Relaxed point defects in Nb4N5 (I4/m)

Each is one defect in a periodic cell, named by the atoms that it adds and removes. Nearby atoms may have rearranged, and its site needn't be the most stable one. Unless it was free, the lattice is the bulk crystal's, which may come from another functional.

One N vacancy (N39Nb32), relaxed in r2SCAN:
71
Lattice="-6.8792 6.8792 0 -6.8792 -6.8792 0 6.8792 0 8.5596" pbc="T T T"
Nb -6.153 -4.927 0
N -8.182 -4.075 0
Nb -7.555 -2.029 0
N -9.615 -1.311 0
N -2.794 -1.304 0
Nb -11.811 -0.721 0
Nb -4.904 -0.641 0
N -6.883 -0.016 0
Nb -8.817 0.714 0
Nb -1.934 0.743 0
N -10.959 1.306 0
N -4.077 1.371 0
Nb -6.161 1.937 0
N -8.192 2.8 0
N -5.543 4.071 0
Nb -7.615 4.929 0
N -6.872 6.868 0
Nb -4.152 -5.38 2.133
N -6.242 -4.782 2.121
N -3.441 -3.435 2.133
N -7.505 -2.129 2.138
Nb -2.716 -1.511 2.128
N -4.764 -0.662 2.129
N -8.993 0.63 2.137
N -2.129 0.634 2.138
Nb -4.179 1.457 2.121
Nb -8.354 2.715 2.141
N -3.444 3.43 2.135
Nb -5.384 4.163 2.075
Nb -5.398 -2.727 2.202
N -0.639 -2.122 2.153
Nb -9.593 -1.505 2.152
N -6.239 2.125 2.15
Nb -1.5 2.719 2.16
N -4.738 6.233 2.159
Nb -7.581 -1.932 4.249
Nb -4.928 -0.708 4.234
Nb 0.74 1.985 4.232
N -5.558 4.094 4.25
N -4.074 -5.554 4.275
N -1.315 -4.075 4.279
N -5.558 -2.785 4.31
Nb -0.702 -1.932 4.31
N -2.793 -1.317 4.268
Nb 1.951 -0.708 4.325
N -6.873 0.015 4.273
N 0.006 0.015 4.286
Nb -8.827 0.719 4.275
Nb -1.948 0.719 4.285
N -4.074 1.325 4.285
Nb -6.139 1.985 4.327
N -1.315 2.804 4.28
N -2.793 5.562 4.291
N -2.129 -6.246 6.422
Nb -1.5 -4.16 6.4
N -3.444 -3.449 6.425
Nb 1.481 -2.727 6.357
N -0.626 -2.129 6.421
Nb -2.714 -1.505 6.408
N 2.115 -0.662 6.43
N -4.738 -0.646 6.4
N -2.114 0.63 6.423
Nb -4.152 1.499 6.427
Nb 2.7 1.457 6.439
N -6.242 2.097 6.439
N 0.64 2.125 6.409
Nb -1.475 2.715 6.419
N -3.441 3.444 6.426
N -0.639 4.757 6.407
Nb -2.716 5.368 6.431
Nb -5.384 -2.716 6.485
